Relaxed surfaces of NiRh2Bi6 (Pnnm)

Miller indices refer to the conventional cell with roughly a = 5.8 Å, b = 6.8 Å, c = 11.2 Å. A slab's termination, or an adsorbate's site, needn't be the most stable one. Unless it was free, the lattice is the bulk crystal's, which may come from another functional.

A (103) slab (48 Bi, 8 Ni and 16 Rh atoms), relaxed in r2SCAN:
72
Lattice="6.7612 0 0 0 20.7791 0 0 0 25.2544" pbc="T T F"
Bi 5.68 7.018 7.334
Bi 4.462 17.407 7.334
Bi 5.741 0.126 7.396
Bi 4.371 3.621 7.422
Bi 4.401 10.515 7.396
Bi 5.771 14.01 7.422
Rh 6.68 2.494 8.341
Ni 3.456 5.947 8.315
Rh 6.694 9.37 8.263
Rh 3.461 12.884 8.341
Ni 6.685 16.337 8.315
Rh 3.448 19.759 8.263
Bi 2.433 1.457 8.531
Bi 0.96 4.975 8.48
Bi 2.465 8.327 8.466
Bi 0.948 11.846 8.531
Bi 2.421 15.365 8.48
Bi 0.915 18.717 8.466
Bi 4.357 4.963 10.465
Bi 5.796 8.458 10.507
Bi 5.785 15.352 10.465
Bi 4.346 18.847 10.507
Bi 5.762 1.477 10.553
Bi 4.38 11.867 10.553
Rh 0.043 3.961 10.929
Rh 3.338 14.35 10.929
Ni 3.351 0.482 10.954
Rh 3.363 7.444 10.993
Ni 0.029 10.872 10.954
Rh 0.018 17.833 10.993
Bi 2.444 2.895 11.712
Bi 0.96 6.41 11.743
Bi 2.386 9.88 11.721
Bi 0.937 13.284 11.712
Bi 2.421 16.8 11.743
Bi 0.995 20.269 11.721
Bi 4.341 0.207 13.512
Bi 5.825 3.722 13.543
Bi 4.375 7.127 13.533
Bi 5.801 10.596 13.512
Bi 4.317 14.112 13.543
Bi 5.767 17.516 13.533
Rh 3.423 2.656 14.325
Ni 6.732 6.135 14.3
Rh 3.398 9.563 14.262
Rh 6.719 13.046 14.325
Ni 3.41 16.524 14.3
Rh 6.743 19.952 14.262
Bi 2.382 5.14 14.702
Bi 0.966 8.549 14.747
Bi 0.999 15.529 14.702
Bi 2.415 18.938 14.747
Bi 0.976 1.654 14.79
Bi 2.404 12.044 14.79
Bi 5.814 5.16 16.723
Bi 4.328 15.55 16.723
Bi 4.34 1.641 16.774
Bi 4.296 8.679 16.789
Bi 5.801 12.031 16.774
Bi 5.846 19.068 16.789
Ni 0.076 0.669 16.939
Rh 3.3 4.123 16.914
Ni 3.305 11.059 16.939
Rh 0.081 14.512 16.914
Rh 0.067 7.636 16.991
Rh 3.314 18.026 16.991
Bi 0.99 2.996 17.832
Bi 2.39 13.385 17.832
Bi 2.36 6.491 17.859
Bi 1.081 9.989 17.921
Bi 1.021 16.88 17.859
Bi 2.299 20.378 17.921

A (010) slab (24 Bi, 4 Ni and 8 Rh atoms), relaxed in r2SCAN:
36
Lattice="5.8319 0 0 0 11.2103 0 0 0 26.6507" pbc="T T F"
Bi 1.086 0 7.175
Bi 1.529 3.67 7.384
Bi 1.529 7.541 7.384
Rh 2.829 1.553 8.439
Ni 2.93 5.605 8.449
Rh 2.829 9.657 8.439
Bi 4.644 3.664 9.022
Bi 4.644 7.546 9.022
Bi 4.785 0 9.328
Bi 1.616 5.605 10.589
Bi 1.631 1.84 10.767
Bi 1.631 9.37 10.767
Rh 5.751 3.79 11.613
Rh 5.751 7.42 11.613
Ni 5.807 0 11.734
Bi 4.126 1.85 12.632
Bi 3.998 5.605 12.555
Bi 4.126 9.36 12.632
Bi 1.211 3.755 14.019
Bi 1.211 7.455 14.019
Bi 1.082 0 14.096
Ni 2.891 5.605 14.917
Rh 2.835 1.815 15.037
Rh 2.835 9.395 15.037
Bi 4.547 3.765 15.884
Bi 4.547 7.445 15.884
Bi 4.532 0 16.061
Bi 1.869 5.605 17.323
Bi 1.728 1.941 17.629
Bi 1.728 9.269 17.629
Ni 0.014 0 18.202
Rh 5.745 4.052 18.211
Rh 5.745 7.158 18.211
Bi 4.445 1.935 19.267
Bi 4.445 9.275 19.267
Bi 4.002 5.605 19.475

A (110) slab (36 Bi, 6 Ni and 12 Rh atoms), relaxed in r2SCAN:
54
Lattice="8.9289 0 0 0 11.2103 0 0 0 27.3436" pbc="T T F"
Bi 1.848 0 7.493
Bi 1.569 3.636 7.79
Bi 1.569 7.574 7.79
Bi 7.268 5.605 8.429
Bi 6.936 1.853 8.575
Bi 6.936 9.357 8.575
Rh 0.635 1.557 9.268
Rh 5.332 3.972 9.287
Rh 5.332 7.239 9.287
Rh 0.635 9.653 9.268
Ni 5.291 0 9.374
Ni 0.749 5.605 9.364
Bi 3.492 1.9 9.78
Bi 3.492 9.31 9.78
Bi 3.307 5.605 9.918
Bi 0.305 3.66 11.083
Bi 0.305 7.55 11.083
Bi 0.192 0 11.375
Bi 6.128 0 11.775
Bi 6.243 3.786 11.756
Bi 6.243 7.425 11.756
Bi 3.089 1.912 12.971
Bi 3.239 5.605 13.009
Bi 3.089 9.298 12.971
Ni 1.311 0 13.672
Rh 5.775 1.911 13.672
Rh 1.311 3.869 13.672
Ni 5.775 5.605 13.672
Rh 1.311 7.342 13.672
Rh 5.775 9.299 13.672
Bi 8.311 5.605 14.335
Bi 8.461 1.912 14.373
Bi 8.461 9.298 14.373
Bi 5.423 0 15.569
Bi 5.307 3.786 15.588
Bi 5.307 7.425 15.588
Bi 2.429 0 15.969
Bi 2.317 3.66 16.26
Bi 2.317 7.55 16.26
Bi 8.244 5.605 17.426
Bi 8.058 1.9 17.564
Bi 8.058 9.31 17.564
Ni 6.259 0 17.97
Ni 1.873 5.605 17.98
Rh 1.986 1.557 18.076
Rh 6.219 3.972 18.057
Rh 6.219 7.239 18.057
Rh 1.986 9.653 18.076
Bi 4.615 1.853 18.768
Bi 4.615 9.357 18.768
Bi 4.282 5.605 18.915
Bi 1.053 3.636 19.554
Bi 1.053 7.574 19.554
Bi 0.774 0 19.851

A (102) slab (36 Bi, 6 Ni and 12 Rh atoms), relaxed in r2SCAN:
54
Lattice="6.7612 0 0 0 16.1776 0 0 0 26.1214" pbc="T T F"
Bi 4.431 13.375 7.191
Bi 2.161 1.968 7.641
Rh 3.201 15.691 7.841
Bi 5.757 9.828 7.86
Ni 6.635 12.223 8.213
Bi 0.886 14.596 8.335
Bi 4.399 6.42 8.536
Bi 2.411 11.462 8.645
Rh 3.455 8.948 8.926
Bi 5.865 2.883 9.01
Bi 0.936 7.943 9.344
Rh 6.698 5.399 9.586
Ni 3.443 1.858 9.889
Bi 2.498 4.458 10.112
Bi 4.416 15.572 10.086
Bi 5.801 12.164 10.608
Bi 0.978 1.14 10.744
Rh 0.075 14.774 10.952
Bi 4.447 8.677 11.29
Rh 3.356 11.156 11.255
Bi 2.496 13.72 11.653
Ni 0.041 7.73 11.906
Bi 5.838 5.243 12.024
Bi 0.936 10.249 12.215
Bi 4.364 1.93 12.417
Bi 2.392 6.952 12.707
Rh 3.374 4.455 12.839
Rh 6.754 0.891 13.282
Bi 5.773 14.571 13.414
Bi 0.983 3.416 13.704
Bi 4.317 11.274 13.906
Bi 2.458 0.102 14.097
Ni 3.422 13.793 14.215
Bi 5.877 7.803 14.468
Bi 1.066 12.846 14.831
Rh 6.737 10.367 14.866
Rh 3.456 6.749 15.169
Bi 4.358 4.205 15.377
Bi 2.42 9.359 15.513
Bi 5.878 0.887 16.009
Bi 1.035 5.951 16.035
Ni 0.062 3.488 16.232
Rh 3.317 16.124 16.535
Bi 4.316 13.579 16.777
Bi 2.485 2.463 17.111
Rh 0.075 12.575 17.195
Bi 5.792 10.061 17.477
Bi 1.018 15.103 17.586
Bi 4.267 6.927 17.787
Ni 3.255 9.3 17.908
Rh 6.582 5.832 18.28
Bi 2.376 11.695 18.261
Bi 5.541 3.377 18.48
Bi 1.05 8.148 18.931

A (010) slab with O added as an adsorbate (24 Bi, 4 Ni, 1 O and 8 Rh atoms), relaxed in RPBE with the first 27 atoms held:
37
Lattice="5.9801 0 0 0 11.2896 0 0 0 26.8673" pbc="T T F"
Bi 1.114 0 5.899
Bi 1.56 3.704 6.111
Bi 1.56 7.586 6.111
Rh 2.902 1.563 7.174
Ni 2.991 5.645 7.25
Rh 2.902 9.727 7.174
Bi 4.785 3.682 7.79
Bi 4.785 7.608 7.79
Bi 4.91 0 8.091
Bi 1.583 5.645 9.423
Bi 1.713 1.816 9.553
Bi 1.713 9.474 9.553
Rh 5.882 3.7 10.417
Rh 5.882 7.59 10.417
Ni 5.961 0 10.582
Bi 4.14 5.645 11.341
Bi 4.204 1.831 11.525
Bi 4.204 9.458 11.525
Bi 1.214 3.814 12.842
Bi 1.214 7.476 12.842
Bi 1.15 0 13.026
Ni 2.971 5.645 13.785
Rh 2.892 1.945 13.95
Rh 2.892 9.345 13.95
Bi 4.703 3.829 14.814
Bi 4.703 7.46 14.814
Bi 4.573 0 14.944
Bi 1.918 5.663 16.27
Bi 1.61 1.958 16.466
Bi 1.766 9.341 16.53
Ni 5.925 11.225 17.143
Rh 5.877 4.143 17.193
Rh 5.882 7.242 17.187
Bi 4.45 9.343 18.249
O 2.804 1.912 18.253
Bi 4.893 1.977 18.548
Bi 4.074 5.688 18.48

A (010) slab with O added as an adsorbate (24 Bi, 4 Ni, 1 O and 8 Rh atoms), relaxed in RPBE with the first 27 atoms held:
37
Lattice="5.9801 0 0 0 11.2896 0 0 0 26.8673" pbc="T T F"
Bi 1.114 0 5.899
Bi 1.56 3.704 6.111
Bi 1.56 7.586 6.111
Rh 2.902 1.563 7.174
Ni 2.991 5.645 7.25
Rh 2.902 9.727 7.174
Bi 4.785 3.682 7.79
Bi 4.785 7.608 7.79
Bi 4.91 0 8.091
Bi 1.583 5.645 9.423
Bi 1.713 1.816 9.553
Bi 1.713 9.474 9.553
Rh 5.882 3.7 10.417
Rh 5.882 7.59 10.417
Ni 5.961 0 10.582
Bi 4.14 5.645 11.341
Bi 4.204 1.831 11.525
Bi 4.204 9.458 11.525
Bi 1.214 3.814 12.842
Bi 1.214 7.476 12.842
Bi 1.15 0 13.026
Ni 2.971 5.645 13.785
Rh 2.892 1.945 13.95
Rh 2.892 9.345 13.95
Bi 4.703 3.829 14.814
Bi 4.703 7.46 14.814
Bi 4.573 0 14.944
Bi 1.904 5.631 16.262
Bi 1.914 2.115 16.562
Bi 1.957 9.158 16.585
Ni 5.885 0.029 17.164
Rh 5.874 4.068 17.223
Rh 5.895 7.222 17.215
O 1.69 11.26 17.545
Bi 4.503 1.971 18.329
Bi 4.554 9.325 18.337
Bi 4.076 5.66 18.47

A (010) slab with O added as an adsorbate (24 Bi, 4 Ni, 1 O and 8 Rh atoms), relaxed in RPBE with the first 27 atoms held:
37
Lattice="5.9801 0 0 0 11.2896 0 0 0 26.8673" pbc="T T F"
Bi 1.114 0 5.899
Bi 1.56 3.704 6.111
Bi 1.56 7.586 6.111
Rh 2.902 1.563 7.174
Ni 2.991 5.645 7.25
Rh 2.902 9.727 7.174
Bi 4.785 3.682 7.79
Bi 4.785 7.608 7.79
Bi 4.91 0 8.091
Bi 1.583 5.645 9.423
Bi 1.713 1.816 9.553
Bi 1.713 9.474 9.553
Rh 5.882 3.7 10.417
Rh 5.882 7.59 10.417
Ni 5.961 0 10.582
Bi 4.14 5.645 11.341
Bi 4.204 1.831 11.525
Bi 4.204 9.458 11.525
Bi 1.214 3.814 12.842
Bi 1.214 7.476 12.842
Bi 1.15 0 13.026
Ni 2.971 5.645 13.785
Rh 2.892 1.945 13.95
Rh 2.892 9.345 13.95
Bi 4.703 3.829 14.814
Bi 4.703 7.46 14.814
Bi 4.573 0 14.944
Bi 1.853 5.604 16.284
Bi 1.753 1.904 16.487
Bi 1.572 9.233 16.498
Ni 5.975 0.09 17.207
Rh 5.881 3.946 17.19
Rh 5.741 7.079 17.234
Bi 4.293 1.895 18.446
Bi 4.004 5.349 18.497
O 4.83 10.772 18.501
Bi 3.987 8.763 18.562

A (010) slab (24 Bi, 4 Ni and 8 Rh atoms), relaxed in RPBE with the first 27 atoms held:
36
Lattice="5.9801 0 0 0 11.2896 0 0 0 26.8673" pbc="T T F"
Bi 1.114 0 5.899
Bi 1.56 3.704 6.111
Bi 1.56 7.586 6.111
Rh 2.902 1.563 7.174
Ni 2.991 5.645 7.25
Rh 2.902 9.727 7.174
Bi 4.785 3.682 7.79
Bi 4.785 7.608 7.79
Bi 4.91 0 8.091
Bi 1.583 5.645 9.423
Bi 1.713 1.816 9.553
Bi 1.713 9.474 9.553
Rh 5.882 3.7 10.417
Rh 5.882 7.59 10.417
Ni 5.961 0 10.582
Bi 4.14 5.645 11.341
Bi 4.204 1.831 11.525
Bi 4.204 9.458 11.525
Bi 1.214 3.814 12.842
Bi 1.214 7.476 12.842
Bi 1.15 0 13.026
Ni 2.971 5.645 13.785
Rh 2.892 1.945 13.95
Rh 2.892 9.345 13.95
Bi 4.703 3.829 14.814
Bi 4.703 7.46 14.814
Bi 4.573 0 14.944
Bi 1.925 5.645 16.281
Bi 1.789 1.964 16.586
Bi 1.794 9.32 16.571
Ni 0.001 0 17.123
Rh 5.887 4.086 17.195
Rh 5.891 7.205 17.191
Bi 4.547 1.946 18.268
Bi 4.547 9.351 18.254
Bi 4.101 5.648 18.471

A (010) slab with OH added as an adsorbate (24 Bi, 1 H, 4 Ni, 1 O and 8 Rh atoms), relaxed in RPBE with the first 27 atoms held:
38
Lattice="5.9801 0 0 0 11.2896 0 0 0 26.8673" pbc="T T F"
Bi 1.114 0 5.899
Bi 1.56 3.704 6.111
Bi 1.56 7.586 6.111
Rh 2.902 1.563 7.174
Ni 2.991 5.645 7.25
Rh 2.902 9.727 7.174
Bi 4.785 3.682 7.79
Bi 4.785 7.608 7.79
Bi 4.91 0 8.091
Bi 1.583 5.645 9.423
Bi 1.713 1.816 9.553
Bi 1.713 9.474 9.553
Rh 5.882 3.7 10.417
Rh 5.882 7.59 10.417
Ni 5.961 0 10.582
Bi 4.14 5.645 11.341
Bi 4.204 1.831 11.525
Bi 4.204 9.458 11.525
Bi 1.214 3.814 12.842
Bi 1.214 7.476 12.842
Bi 1.15 0 13.026
Ni 2.971 5.645 13.785
Rh 2.892 1.945 13.95
Rh 2.892 9.345 13.95
Bi 4.703 3.829 14.814
Bi 4.703 7.46 14.814
Bi 4.573 0 14.944
Bi 1.851 5.645 16.291
Bi 1.732 1.997 16.483
Bi 1.732 9.293 16.483
Rh 5.815 4.041 17.22
Rh 5.815 7.249 17.22
Ni 5.89 0 17.274
Bi 4.31 1.989 18.282
Bi 4.31 9.3 18.282
Bi 4.033 5.645 18.484
O 0.977 0 18.845
H 0.436 0 19.654

A (010) slab with OH added as an adsorbate (24 Bi, 1 H, 4 Ni, 1 O and 8 Rh atoms), relaxed in RPBE with the first 27 atoms held:
38
Lattice="5.9801 0 0 0 11.2896 0 0 0 26.8673" pbc="T T F"
Bi 1.114 0 5.899
Bi 1.56 3.704 6.111
Bi 1.56 7.586 6.111
Rh 2.902 1.563 7.174
Ni 2.991 5.645 7.25
Rh 2.902 9.727 7.174
Bi 4.785 3.682 7.79
Bi 4.785 7.608 7.79
Bi 4.91 0 8.091
Bi 1.583 5.645 9.423
Bi 1.713 1.816 9.553
Bi 1.713 9.474 9.553
Rh 5.882 3.7 10.417
Rh 5.882 7.59 10.417
Ni 5.961 0 10.582
Bi 4.14 5.645 11.341
Bi 4.204 1.831 11.525
Bi 4.204 9.458 11.525
Bi 1.214 3.814 12.842
Bi 1.214 7.476 12.842
Bi 1.15 0 13.026
Ni 2.971 5.645 13.785
Rh 2.892 1.945 13.95
Rh 2.892 9.345 13.95
Bi 4.703 3.829 14.814
Bi 4.703 7.46 14.814
Bi 4.573 0 14.944
Bi 1.884 5.647 16.286
Bi 1.681 1.939 16.502
Bi 1.749 9.287 16.495
Rh 5.845 4.071 17.194
Rh 5.842 7.232 17.213
Ni 5.842 11.213 17.246
Bi 4.34 2.006 18.219
Bi 4.418 9.218 18.436
Bi 4.056 5.621 18.493
O 0.406 10.646 19.049
H 0.095 0.003 19.708
